Relaxed structures from a DFT study of one Rh atom on free-standing monolayer 1H-MoSe2 with a vacancy of one Mo and all its six Se neighbours

They can include metastable forms and reference structures, such as a clean host or a free molecule. Learned potentials proposed many of the starting structures, and made any amorphous part.

A slab (Mo26RhSe48, net moment 3 μB), relaxed in r2SCAN+rVV10:
75
Lattice="14.8664 8.5831 0 -14.8664 8.5831 0 0 0 17" pbc="T T F"
Se -4.914 4.736 6.797
Se -1.578 4.712 6.761
Se 1.581 4.655 6.799
Se 4.927 4.738 6.788
Se -8.241 4.782 6.817
Se 8.262 4.783 6.809
Se -10.058 7.633 6.792
Se 3.286 7.629 6.835
Se 6.648 7.647 6.818
Se 10.048 7.633 6.771
Se -6.637 7.652 6.82
Se -3.274 7.651 6.826
Se 0.011 7.66 6.827
Se -8.294 10.5 6.783
Se -4.93 10.535 6.816
Se 4.963 10.517 6.82
Se 8.324 10.504 6.791
Se -1.597 10.624 6.829
Se 1.625 10.617 6.837
Se 3.288 13.447 6.809
Se -3.244 13.482 6.807
Se 0.003 13.857 6.856
Se -3.009 1.743 6.978
Se 2.985 1.725 7.06
Mo -4.867 2.822 8.405
Mo -3.256 5.686 8.448
Mo -9.96 11.411 8.391
Mo -1.328 2.916 8.491
Mo 1.245 2.853 8.539
Mo -9.901 5.747 8.477
Mo -6.58 5.723 8.465
Mo 0.006 5.712 8.485
Mo 3.272 5.66 8.455
Mo 6.595 5.718 8.459
Mo 9.919 5.756 8.47
Mo -11.853 8.141 8.509
Mo 11.781 8.212 8.502
Mo -8.336 8.624 8.454
Mo -4.955 8.611 8.463
Mo 1.638 8.648 8.478
Mo 4.972 8.596 8.467
Mo 8.347 8.617 8.453
Mo -1.62 8.656 8.472
Mo -6.622 11.458 8.463
Mo -3.273 11.522 8.471
Mo 3.317 11.494 8.482
Mo 6.647 11.454 8.471
Mo 0.006 11.662 8.484
Mo 1.857 14.605 8.489
Mo -1.831 14.674 8.481
Rh -0.216 0.538 8.923
Se -4.888 4.711 10.082
Se 4.915 4.702 10.081
Se -8.229 4.784 10.126
Se 8.253 4.782 10.115
Se -3.284 7.637 10.097
Se 3.298 7.616 10.101
Se 6.656 7.647 10.099
Se -10.05 7.668 10.141
Se -6.64 7.661 10.1
Se 0.007 7.665 10.128
Se -8.341 10.51 10.092
Se -4.94 10.531 10.114
Se 4.977 10.509 10.126
Se 8.37 10.502 10.097
Se -1.607 10.614 10.123
Se 1.628 10.607 10.126
Se -3.254 13.482 10.139
Se 0.007 13.828 10.105
Se -1.615 4.704 10.153
Se 1.617 4.657 10.159
Se 10.029 7.648 10.151
Se -13.083 9.567 10.213
Se 12.745 9.797 10.239
Se 3.295 13.442 10.155

A slab (Mo26RhSe48, net moment 3 μB), relaxed in r2SCAN+rVV10:
75
Lattice="14.8664 8.5831 0 -14.8664 8.5831 0 0 0 17" pbc="T T F"
Se 2.892 1.723 6.835
Se -1.587 4.712 6.825
Se -8.275 4.8 6.841
Se -4.956 4.797 6.805
Se 4.841 4.766 6.843
Se 8.17 4.78 6.834
Se 1.574 4.879 6.77
Se -9.979 7.624 6.78
Se 9.976 7.622 6.799
Se -6.66 7.674 6.841
Se -0.042 7.745 6.848
Se 3.252 7.72 6.848
Se 6.582 7.674 6.841
Se -8.409 10.507 6.843
Se -5.013 10.533 6.843
Se 8.256 10.517 6.795
Se 4.902 10.573 6.839
Se -3.38 13.446 6.808
Se 3.233 13.489 6.815
Se -3.316 7.658 6.858
Se -1.665 10.643 6.862
Se 1.574 10.655 6.854
Se -0.072 13.811 6.917
Se -3.039 1.765 7.273
Rh 0.976 0.676 8.199
Mo -4.97 2.889 8.393
Mo 4.781 2.849 8.484
Mo 1.378 3.15 8.479
Mo -3.292 5.695 8.485
Mo 6.524 5.74 8.484
Mo 9.821 5.731 8.512
Mo -9.941 5.765 8.497
Mo -6.615 5.755 8.488
Mo -0.025 5.821 8.51
Mo 3.229 5.784 8.496
Mo -11.608 8.321 8.473
Mo -8.355 8.602 8.495
Mo -4.999 8.619 8.494
Mo 8.292 8.623 8.469
Mo -1.682 8.688 8.502
Mo 1.601 8.711 8.502
Mo 4.922 8.659 8.489
Mo -6.711 11.455 8.489
Mo -3.366 11.528 8.498
Mo 6.599 11.472 8.485
Mo 3.251 11.56 8.5
Mo -0.039 11.673 8.505
Mo -1.991 14.544 8.512
Mo 1.821 14.607 8.496
Mo -1.176 3.009 8.573
Mo 11.622 8.11 8.566
Se 13.821 9.099 9.44
Se 2.981 1.803 10.024
Se -4.941 4.731 10.108
Se -8.266 4.794 10.14
Se 4.854 4.762 10.132
Se -3.328 7.648 10.13
Se -6.659 7.665 10.143
Se 3.261 7.719 10.144
Se 6.595 7.681 10.119
Se -8.41 10.519 10.131
Se -5.021 10.532 10.146
Se 8.321 10.524 10.106
Se -1.67 10.638 10.139
Se 4.918 10.568 10.143
Se 1.579 10.656 10.15
Se -0.072 13.791 10.092
Se -1.623 4.729 10.22
Se 8.146 4.768 10.15
Se 1.579 4.86 10.23
Se -10.002 7.636 10.213
Se 9.933 7.631 10.223
Se -0.041 7.751 10.164
Se -3.389 13.431 10.205
Se 3.235 13.49 10.182

A slab (Mo26RhSe48, net moment 1 μB), relaxed in r2SCAN+rVV10:
75
Lattice="14.8664 8.5831 0 -14.8664 8.5831 0 0 0 17" pbc="T T F"
Se 2.867 1.657 6.841
Se -1.578 4.646 6.775
Se -4.936 4.728 6.777
Se 1.58 4.682 6.801
Se 4.871 4.673 6.823
Se 8.243 4.761 6.819
Se -10.023 7.613 6.801
Se -6.636 7.626 6.809
Se -3.298 7.594 6.811
Se -0.009 7.632 6.804
Se 3.285 7.608 6.809
Se 6.619 7.609 6.823
Se 10.033 7.618 6.775
Se -8.385 10.467 6.823
Se -4.969 10.513 6.823
Se -1.636 10.54 6.783
Se 1.625 10.53 6.777
Se 4.927 10.516 6.811
Se 8.309 10.482 6.783
Se 6.604 13.344 6.805
Se -3.254 13.465 6.775
Se 3.233 13.478 6.775
Se -2.994 1.735 7.009
Se 0.005 13.709 7.009
Mo -4.886 2.829 8.388
Mo -3.291 5.637 8.445
Mo 8.331 8.581 8.444
Mo -3.271 11.509 8.444
Mo 0.006 11.522 8.387
Mo 3.235 11.5 8.445
Mo -1.16 2.843 8.498
Mo 4.772 2.757 8.473
Mo 1.27 2.859 8.475
Mo -6.6 5.7 8.459
Mo -0.02 5.712 8.465
Mo 3.261 5.688 8.467
Mo 6.568 5.672 8.467
Mo 9.931 5.735 8.479
Mo -11.757 8.256 8.475
Mo 11.746 8.264 8.508
Mo -8.311 8.566 8.468
Mo -4.963 8.573 8.457
Mo -1.653 8.605 8.453
Mo 1.635 8.603 8.458
Mo 4.942 8.584 8.457
Mo -6.671 11.437 8.467
Mo 6.624 11.434 8.454
Mo 4.935 14.295 8.465
Mo -1.838 14.625 8.507
Mo 1.88 14.743 8.498
Rh 14.44 8.339 8.901
Se 2.894 1.672 10.099
Se -1.607 4.645 10.137
Se -4.917 4.684 10.085
Se 1.577 4.69 10.137
Se 4.875 4.683 10.116
Se 8.238 4.758 10.12
Se -10.018 7.606 10.137
Se -6.626 7.619 10.112
Se -3.298 7.587 10.091
Se -0.015 7.641 10.112
Se 3.284 7.621 10.112
Se 6.625 7.625 10.09
Se 10.02 7.653 10.147
Se -8.375 10.466 10.116
Se -4.951 10.51 10.09
Se 4.92 10.518 10.091
Se 8.346 10.482 10.072
Se -1.617 10.572 10.072
Se 1.597 10.568 10.085
Se 6.608 13.335 10.112
Se -3.23 13.436 10.146
Se 3.218 13.454 10.137
Se -1.897 1.136 10.225
Se 0.034 14.958 10.225

A slab (Mo26RhSe48, net moment 1 μB), relaxed in r2SCAN+rVV10:
75
Lattice="14.8664 8.5831 0 -14.8664 8.5831 0 0 0 17" pbc="T T F"
Se -2.871 1.657 6.844
Se 1.574 4.646 6.774
Se -4.875 4.674 6.825
Se -1.585 4.682 6.802
Se 4.933 4.729 6.776
Se -8.248 4.762 6.82
Se -10.038 7.619 6.775
Se -6.624 7.61 6.823
Se -3.29 7.608 6.809
Se 0.005 7.632 6.803
Se 3.294 7.594 6.81
Se 6.633 7.628 6.809
Se 10.019 7.615 6.802
Se -8.312 10.483 6.782
Se -4.93 10.517 6.81
Se -1.629 10.53 6.775
Se 1.632 10.54 6.782
Se 4.964 10.514 6.823
Se 8.381 10.468 6.825
Se -6.607 13.346 6.804
Se -3.236 13.48 6.775
Se 3.249 13.466 6.775
Se 2.991 1.736 7.009
Se -0.008 13.71 7.008
Mo 4.883 2.83 8.386
Mo 3.287 5.637 8.444
Mo -8.336 8.583 8.444
Mo -3.238 11.501 8.444
Mo -0.01 11.522 8.385
Mo 3.266 11.51 8.443
Mo -4.777 2.758 8.476
Mo 1.157 2.843 8.497
Mo -1.274 2.86 8.478
Mo -9.936 5.736 8.479
Mo -6.573 5.674 8.468
Mo -3.266 5.689 8.468
Mo 0.016 5.712 8.465
Mo 6.596 5.702 8.458
Mo -11.75 8.266 8.508
Mo 11.752 8.256 8.478
Mo -4.946 8.586 8.456
Mo -1.64 8.603 8.457
Mo 1.649 8.605 8.452
Mo 4.958 8.573 8.456
Mo 8.307 8.567 8.469
Mo -6.628 11.435 8.453
Mo 6.666 11.438 8.468
Mo -4.939 14.296 8.465
Mo 1.832 14.626 8.508
Mo -1.883 14.744 8.497
Rh -14.444 8.341 8.902
Se -2.898 1.673 10.101
Se 1.603 4.646 10.136
Se -4.88 4.684 10.117
Se -1.581 4.692 10.138
Se 4.913 4.685 10.085
Se -8.244 4.759 10.121
Se -6.63 7.627 10.09
Se -3.289 7.623 10.112
Se 0.011 7.641 10.111
Se 3.294 7.587 10.09
Se 6.621 7.62 10.112
Se 10.012 7.606 10.138
Se -10.024 7.654 10.147
Se -8.349 10.484 10.071
Se -4.924 10.52 10.09
Se 4.946 10.51 10.09
Se 8.369 10.467 10.117
Se -1.601 10.569 10.084
Se 1.612 10.572 10.071
Se -6.612 13.336 10.111
Se 3.225 13.437 10.146
Se -3.221 13.455 10.136
Se 1.893 1.138 10.226
Se -0.039 14.961 10.226

A slab (Mo26RhSe48, net moment 3 μB), relaxed in r2SCAN+rVV10:
75
Lattice="14.8664 8.5831 0 -14.8664 8.5831 0 0 0 17" pbc="T T F"
Se -3.045 1.897 6.836
Se 1.568 4.667 6.812
Se -8.217 4.766 6.836
Se -4.905 4.76 6.843
Se -1.583 4.784 6.809
Se 4.965 4.766 6.789
Se 8.322 4.805 6.828
Se -10.043 7.609 6.812
Se 3.312 7.601 6.837
Se 6.655 7.65 6.815
Se -6.629 7.652 6.837
Se -3.28 7.656 6.833
Se 0.018 7.669 6.836
Se 10.023 7.687 6.784
Se -8.258 10.501 6.789
Se -4.915 10.522 6.815
Se 1.669 10.539 6.842
Se 4.99 10.498 6.833
Se 8.347 10.503 6.831
Se -1.598 10.561 6.831
Se -3.199 13.421 6.784
Se 3.351 13.403 6.808
Se 0.12 13.581 6.835
Se 3.025 1.747 7.284
Rh 13.895 8.024 8.205
Mo 4.972 2.871 8.386
Mo 11.63 8.596 8.45
Mo -1.607 14.356 8.449
Mo -4.856 2.853 8.492
Mo -1.366 3.009 8.498
Mo 3.293 5.65 8.467
Mo -9.87 5.71 8.511
Mo -6.577 5.731 8.489
Mo -3.264 5.739 8.49
Mo 6.631 5.74 8.464
Mo 0.01 5.765 8.512
Mo 10.019 5.785 8.461
Mo -8.329 8.612 8.467
Mo -4.947 8.615 8.478
Mo -1.628 8.638 8.489
Mo 1.674 8.606 8.489
Mo 4.988 8.576 8.478
Mo 8.326 8.593 8.476
Mo 6.667 11.439 8.489
Mo -6.581 11.457 8.464
Mo -3.262 11.497 8.476
Mo 0.043 11.535 8.492
Mo 3.338 11.47 8.489
Mo 1.921 14.479 8.497
Mo 1.165 2.988 8.57
Mo -11.702 8.097 8.569
Se 0.88 0.514 9.247
Se -3.047 1.896 10.12
Se 4.957 4.711 10.093
Se -4.907 4.766 10.137
Se 8.326 4.808 10.095
Se 3.326 7.588 10.118
Se 6.654 7.634 10.128
Se -6.633 7.67 10.118
Se -3.289 7.664 10.138
Se 10.038 7.68 10.146
Se -8.309 10.522 10.093
Se -4.929 10.529 10.128
Se 1.674 10.535 10.137
Se 4.992 10.487 10.137
Se 8.347 10.489 10.136
Se -1.61 10.569 10.136
Se -3.197 13.437 10.146
Se 0.118 13.581 10.12
Se 1.611 4.702 10.216
Se -8.198 4.754 10.155
Se -1.598 4.79 10.187
Se -9.993 7.629 10.214
Se 0.018 7.691 10.155
Se 3.349 13.388 10.186

A slab (Mo26RhSe48, net moment 3 μB), relaxed in r2SCAN+rVV10:
75
Lattice="14.8664 8.5831 0 -14.8664 8.5831 0 0 0 17" pbc="T T F"
Se -1.613 4.7 6.832
Se 1.596 4.673 6.835
Se -8.258 4.769 6.847
Se -10.022 7.63 6.835
Se 0 7.631 6.847
Se 8.319 10.485 6.849
Se 3.264 13.42 6.832
Se 2.952 1.704 6.913
Se -3.068 1.869 6.851
Se -4.931 4.744 6.855
Se 4.921 4.701 6.863
Se 8.309 4.798 6.859
Se -6.631 7.643 6.851
Se -3.297 7.634 6.851
Se 3.302 7.603 6.851
Se 6.642 7.621 6.851
Se 10.072 7.694 6.855
Se -8.334 10.496 6.863
Se -4.946 10.526 6.852
Se -1.627 10.546 6.85
Se 1.642 10.525 6.856
Se 4.962 10.495 6.851
Se -3.167 13.462 6.856
Se 0.084 13.577 6.852
Mo -4.872 2.829 8.5
Mo 4.82 2.783 8.5
Mo -1.399 2.866 8.5
Mo 1.31 2.859 8.5
Mo -6.603 5.719 8.5
Mo -3.284 5.706 8.5
Mo -0.009 5.699 8.5
Mo 3.275 5.673 8.5
Mo 6.614 5.705 8.5
Mo 10.009 5.78 8.5
Rh 14.135 8.165 8.499
Mo -11.736 8.29 8.5
Mo -8.316 8.584 8.5
Mo -4.959 8.601 8.5
Mo -1.641 8.611 8.501
Mo 1.651 8.59 8.5
Mo 4.968 8.572 8.5
Mo 8.322 8.586 8.5
Mo 11.787 8.607 8.499
Mo 6.636 11.441 8.5
Mo -6.619 11.46 8.5
Mo -3.27 11.499 8.5
Mo 0.013 11.534 8.501
Mo 3.299 11.47 8.5
Mo 4.931 14.31 8.5
Mo -1.52 14.492 8.5
Mo 1.783 14.522 8.5
Se 2.952 1.704 10.087
Se -3.068 1.869 10.148
Se -4.931 4.744 10.145
Se 4.921 4.701 10.137
Se 8.309 4.798 10.141
Se -6.631 7.643 10.149
Se -3.297 7.634 10.15
Se 3.302 7.603 10.149
Se 6.642 7.621 10.149
Se 10.073 7.694 10.144
Se -8.334 10.496 10.137
Se -4.946 10.526 10.149
Se 1.643 10.525 10.145
Se 4.962 10.494 10.149
Se -3.167 13.462 10.144
Se 0.084 13.577 10.148
Se -1.613 4.699 10.168
Se 1.596 4.673 10.165
Se -8.259 4.769 10.153
Se -10.022 7.63 10.165
Se 0 7.63 10.154
Se -1.628 10.546 10.151
Se 8.319 10.485 10.15
Se 3.264 13.42 10.168

A slab (Mo26RhSe48, net moment 1 μB), relaxed in r2SCAN+rVV10:
75
Lattice="14.8664 8.5831 0 -14.8664 8.5831 0 0 0 17" pbc="T T F"
Se -4.921 4.732 6.85
Se 4.918 4.732 6.849
Se -8.259 4.779 6.847
Se 8.257 4.779 6.847
Se -9.989 7.641 6.832
Se 9.987 7.642 6.832
Se -3.25 13.46 6.835
Se 3.248 13.46 6.835
Se -1.627 4.608 6.855
Se 1.624 4.607 6.855
Se -6.607 7.634 6.851
Se -3.279 7.616 6.851
Se -0.001 7.583 6.858
Se 3.277 7.616 6.851
Se 6.605 7.633 6.851
Se -11.716 10.317 6.852
Se 11.713 10.318 6.851
Se -8.295 10.493 6.855
Se -4.934 10.517 6.851
Se 4.931 10.517 6.851
Se 8.292 10.493 6.855
Se -1.611 10.566 6.863
Se 1.609 10.566 6.864
Se -0.001 13.771 6.914
Rh -0.002 0.856 8.498
Mo -1.56 2.666 8.499
Mo 1.557 2.665 8.499
Mo -0.001 5.621 8.5
Mo -6.59 5.711 8.5
Mo -3.275 5.678 8.5
Mo 3.272 5.678 8.5
Mo 6.587 5.711 8.5
Mo -9.927 5.753 8.5
Mo 9.925 5.753 8.5
Mo -11.683 8.373 8.5
Mo 11.682 8.373 8.499
Mo -8.284 8.586 8.5
Mo -4.94 8.59 8.5
Mo -1.634 8.598 8.5
Mo 1.632 8.597 8.5
Mo 4.937 8.59 8.5
Mo 8.281 8.586 8.5
Mo -9.983 11.4 8.5
Mo 9.98 11.4 8.5
Mo -6.614 11.453 8.5
Mo -3.276 11.505 8.5
Mo 3.274 11.506 8.5
Mo 6.612 11.453 8.5
Mo -0.002 11.613 8.5
Mo -1.822 14.615 8.5
Mo 1.821 14.615 8.5
Se -1.627 4.607 10.144
Se 1.624 4.607 10.144
Se -6.607 7.634 10.149
Se -3.279 7.616 10.149
Se -0.001 7.583 10.142
Se 3.277 7.616 10.149
Se 6.605 7.633 10.149
Se -11.716 10.317 10.148
Se 11.714 10.317 10.148
Se -8.295 10.493 10.144
Se -4.934 10.517 10.149
Se 4.931 10.517 10.149
Se 8.293 10.493 10.145
Se -1.612 10.566 10.137
Se 1.609 10.566 10.137
Se -0.001 13.771 10.086
Se -4.92 4.732 10.15
Se 4.918 4.732 10.15
Se -8.259 4.779 10.153
Se 8.257 4.779 10.153
Se -9.989 7.642 10.169
Se 9.988 7.642 10.168
Se -3.25 13.46 10.165
Se 3.248 13.46 10.165

A slab (Mo26RhSe48, net moment 3 μB), relaxed in r2SCAN+rVV10:
75
Lattice="14.8664 8.5831 0 -14.8664 8.5831 0 0 0 17" pbc="T T F"
Se 2.96 1.78 6.804
Se -1.604 4.615 6.839
Se -4.953 4.746 6.765
Se 1.567 4.726 6.793
Se 4.877 4.737 6.828
Se -8.321 4.804 6.794
Se 8.23 4.792 6.825
Se -6.677 7.65 6.806
Se -3.321 7.62 6.822
Se -0.035 7.642 6.825
Se 6.607 7.649 6.822
Se -10.103 7.685 6.801
Se 3.257 7.656 6.822
Se 10.067 7.664 6.839
Se -8.381 10.509 6.816
Se -5.002 10.517 6.822
Se 4.903 10.54 6.806
Se 8.279 10.499 6.765
Se -1.664 10.574 6.828
Se 1.574 10.587 6.816
Se -3.31 13.445 6.793
Se 3.16 13.49 6.8
Se -0.062 13.713 6.804
Se -2.906 1.677 7.031
Mo -4.914 2.837 8.365
Mo 1.325 2.855 8.435
Mo -6.641 5.718 8.443
Mo -3.318 5.659 8.448
Mo -10.009 5.778 8.443
Mo -11.867 8.435 8.443
Mo 8.306 8.626 8.448
Mo 6.594 11.475 8.443
Mo -1.811 14.591 8.435
Mo 1.629 14.642 8.442
Mo -1.145 2.729 8.538
Mo 4.783 2.804 8.459
Mo -0.036 5.707 8.485
Mo 3.242 5.72 8.465
Mo 6.565 5.724 8.469
Mo 9.905 5.76 8.485
Mo 11.93 8.21 8.538
Mo -8.37 8.6 8.453
Mo -5.002 8.586 8.462
Mo -1.675 8.618 8.47
Mo 1.601 8.643 8.473
Mo 4.929 8.621 8.462
Mo -6.685 11.458 8.473
Mo -3.333 11.498 8.465
Mo 3.233 11.531 8.453
Mo -0.037 11.622 8.459
Rh -14.7 8.491 8.728
Se 2.924 1.76 10.087
Se -1.644 4.59 10.124
Se -4.955 4.696 10.07
Se 1.574 4.695 10.125
Se 4.873 4.731 10.104
Se -8.323 4.805 10.087
Se 8.222 4.788 10.128
Se -6.683 7.634 10.097
Se -3.331 7.602 10.101
Se -10.113 7.682 10.089
Se -0.036 7.651 10.128
Se 3.263 7.657 10.113
Se 6.617 7.667 10.101
Se 10.069 7.711 10.124
Se -8.391 10.494 10.109
Se -5 10.511 10.113
Se 8.321 10.526 10.07
Se -1.66 10.58 10.104
Se 1.583 10.603 10.109
Se 4.913 10.554 10.097
Se -3.28 13.455 10.125
Se 3.157 13.5 10.089
Se -0.062 13.754 10.086
Se -1.447 0.835 10.235

A slab (Mo26RhSe48, net moment 3 μB), relaxed in r2SCAN+rVV10:
75
Lattice="14.8664 8.5831 0 -14.8664 8.5831 0 0 0 17" pbc="T T F"
Se 0 15.489 6.764
Se -1.597 4.568 6.913
Se 1.595 4.568 6.913
Se -4.893 4.654 6.892
Se 4.892 4.654 6.892
Se -10.014 7.599 6.876
Se -6.605 7.582 6.888
Se -3.27 7.562 6.904
Se -0.001 7.556 6.915
Se 3.269 7.562 6.904
Se 6.603 7.582 6.888
Se 10.013 7.6 6.877
Se -11.883 10.236 6.914
Se 11.881 10.237 6.914
Se -8.334 10.439 6.897
Se 8.332 10.439 6.897
Se -4.919 10.481 6.9
Se -1.591 10.527 6.931
Se 1.589 10.527 6.931
Se 4.918 10.481 6.9
Se -6.609 13.311 6.873
Se 6.608 13.31 6.873
Se -3.153 13.449 6.878
Se 3.153 13.447 6.878
Rh -0.012 0.183 8.272
Mo -6.581 5.649 8.529
Mo -3.264 5.618 8.549
Mo 3.263 5.619 8.549
Mo 6.58 5.649 8.529
Mo -8.292 8.532 8.535
Mo -4.936 8.542 8.539
Mo 4.935 8.542 8.54
Mo 8.291 8.532 8.536
Mo -10.048 11.324 8.542
Mo 10.046 11.324 8.542
Mo -6.627 11.408 8.531
Mo 6.626 11.408 8.532
Mo -4.925 14.283 8.516
Mo 4.924 14.282 8.516
Mo -1.789 14.81 8.464
Mo 1.789 14.81 8.463
Mo -1.373 2.672 8.559
Mo 1.37 2.673 8.56
Mo -0.001 5.61 8.559
Mo -11.734 8.303 8.565
Mo 11.732 8.305 8.566
Mo -1.632 8.558 8.558
Mo 1.631 8.557 8.559
Mo -3.243 11.464 8.553
Mo 0 11.493 8.635
Mo 3.242 11.464 8.554
Se 0 13.812 9.973
Se -1.605 4.575 10.201
Se 1.603 4.576 10.202
Se -4.912 4.654 10.185
Se 4.91 4.654 10.185
Se -9.991 7.578 10.207
Se -6.609 7.576 10.179
Se -3.288 7.56 10.195
Se -0.001 7.559 10.208
Se 3.286 7.56 10.195
Se 6.607 7.576 10.179
Se 9.99 7.579 10.208
Se -11.846 10.256 10.197
Se 11.843 10.257 10.197
Se -8.327 10.439 10.172
Se 8.325 10.439 10.173
Se -4.939 10.482 10.179
Se -1.635 10.505 10.236
Se 1.633 10.505 10.236
Se 4.938 10.482 10.18
Se -6.601 13.316 10.176
Se 6.6 13.316 10.176
Se -3.195 13.47 10.162
Se 3.195 13.47 10.162

A slab (Mo26RhSe48, net moment 3 μB), relaxed in r2SCAN+rVV10:
75
Lattice="14.8664 8.5831 0 -14.8664 8.5831 0 0 0 17" pbc="T T F"
Se -4.858 4.652 6.842
Se -1.576 4.734 6.781
Se 1.604 4.66 6.816
Se -9.919 7.539 6.808
Se 9.891 7.529 6.77
Se -6.579 7.581 6.842
Se -3.279 7.585 6.841
Se 0.017 7.622 6.841
Se 3.295 7.565 6.839
Se 6.591 7.562 6.847
Se 11.966 10.248 6.835
Se 8.355 10.415 6.842
Se -1.64 10.499 6.805
Se 1.667 10.497 6.795
Se 4.965 10.469 6.84
Se -6.65 13.28 6.847
Se 6.678 13.291 6.833
Se 3.313 13.434 6.799
Se -3.251 13.459 6.826
Se 4.888 4.641 6.854
Se -11.89 10.221 6.917
Se -8.349 10.425 6.862
Se -4.937 10.488 6.857
Se 0.027 13.675 7.274
Rh 13.829 9.112 8.199
Mo 0.019 11.44 8.393
Mo 1.341 2.879 8.496
Mo -1.364 2.975 8.474
Mo 3.266 5.64 8.5
Mo 6.558 5.637 8.501
Mo -6.529 5.65 8.488
Mo -3.235 5.652 8.495
Mo 0.014 5.698 8.498
Mo -11.563 8.192 8.512
Mo 11.485 8.224 8.48
Mo -8.264 8.509 8.497
Mo 4.943 8.539 8.488
Mo 8.279 8.51 8.496
Mo -4.928 8.55 8.493
Mo -1.641 8.583 8.488
Mo 1.668 8.584 8.485
Mo -10.054 11.318 8.504
Mo 10.045 11.321 8.482
Mo -6.647 11.388 8.501
Mo 6.669 11.385 8.483
Mo -3.25 11.49 8.485
Mo 3.289 11.475 8.468
Mo 5.029 14.245 8.512
Mo -4.993 14.257 8.51
Mo 2.067 14.616 8.565
Mo -1.981 14.666 8.574
Se 0.113 16.027 9.442
Se 11.85 10.286 10.023
Se -4.868 4.646 10.13
Se 4.885 4.645 10.149
Se -6.574 7.574 10.145
Se -3.273 7.589 10.143
Se 0.017 7.633 10.14
Se 3.292 7.581 10.142
Se 6.587 7.571 10.143
Se -11.871 10.23 10.092
Se -8.341 10.423 10.139
Se 8.352 10.428 10.131
Se -4.923 10.483 10.13
Se -1.591 10.545 10.108
Se 4.953 10.476 10.119
Se 1.628 10.55 10.106
Se 6.7 13.276 10.149
Se -1.575 4.709 10.213
Se 1.602 4.663 10.182
Se -9.9 7.538 10.205
Se 9.904 7.543 10.23
Se -6.656 13.278 10.163
Se -3.248 13.419 10.22
Se 3.328 13.392 10.222

A slab (Mo26Se48), relaxed in r2SCAN+rVV10:
74
Lattice="14.8664 8.5831 0 -14.8664 8.5831 0 0 0 17" pbc="T T F"
Se 1.574 4.637 6.818
Se -1.569 4.757 6.823
Se 4.953 4.764 6.811
Se -9.953 7.631 6.783
Se 9.987 7.638 6.824
Se -8.239 10.503 6.811
Se -3.242 13.458 6.839
Se -2.968 1.746 6.915
Se -4.873 4.726 6.877
Se -8.222 4.781 6.878
Se 8.276 4.788 6.862
Se -6.573 7.639 6.87
Se 3.3 7.619 6.88
Se -3.248 7.65 6.872
Se 0.035 7.662 6.882
Se 6.632 7.663 6.865
Se -4.896 10.533 6.868
Se 4.964 10.544 6.89
Se 8.361 10.507 6.883
Se -1.579 10.592 6.892
Se 1.659 10.595 6.888
Se 3.286 13.495 6.852
Se 0.015 13.737 6.962
Se 3.112 1.808 7.064
Mo -9.898 11.433 8.406
Mo -4.798 2.811 8.516
Mo 1.214 2.852 8.484
Mo -1.302 2.952 8.481
Mo 3.284 5.631 8.489
Mo -6.552 5.717 8.521
Mo -3.239 5.716 8.517
Mo 0.038 5.713 8.53
Mo 6.602 5.734 8.504
Mo -9.889 5.774 8.533
Mo 9.946 5.756 8.517
Mo -11.588 8.276 8.478
Mo 11.648 8.323 8.507
Mo -8.287 8.613 8.485
Mo -4.909 8.612 8.518
Mo -1.609 8.638 8.532
Mo 1.672 8.636 8.531
Mo 4.967 8.599 8.522
Mo 8.319 8.591 8.519
Mo -6.592 11.453 8.507
Mo -3.254 11.532 8.526
Mo 6.665 11.461 8.531
Mo 0.046 11.602 8.536
Mo 3.303 11.558 8.535
Mo -1.833 14.561 8.526
Mo 1.901 14.656 8.527
Se -14.045 8.676 8.601
Se -2.935 1.738 10.094
Se 4.93 4.694 10.122
Se 3.31 7.582 10.149
Se -6.599 7.661 10.146
Se -8.311 10.506 10.128
Se 0.02 13.728 10.102
Se 1.63 4.562 10.182
Se -4.869 4.726 10.163
Se -1.563 4.715 10.193
Se -8.213 4.79 10.181
Se 8.264 4.783 10.156
Se -3.257 7.642 10.175
Se 6.632 7.645 10.166
Se 9.997 7.641 10.203
Se -9.979 7.711 10.211
Se 0.038 7.656 10.183
Se -4.917 10.533 10.166
Se 4.968 10.534 10.171
Se 8.373 10.501 10.163
Se -1.588 10.593 10.171
Se 1.66 10.59 10.182
Se -3.251 13.46 10.209
Se 3.29 13.509 10.217
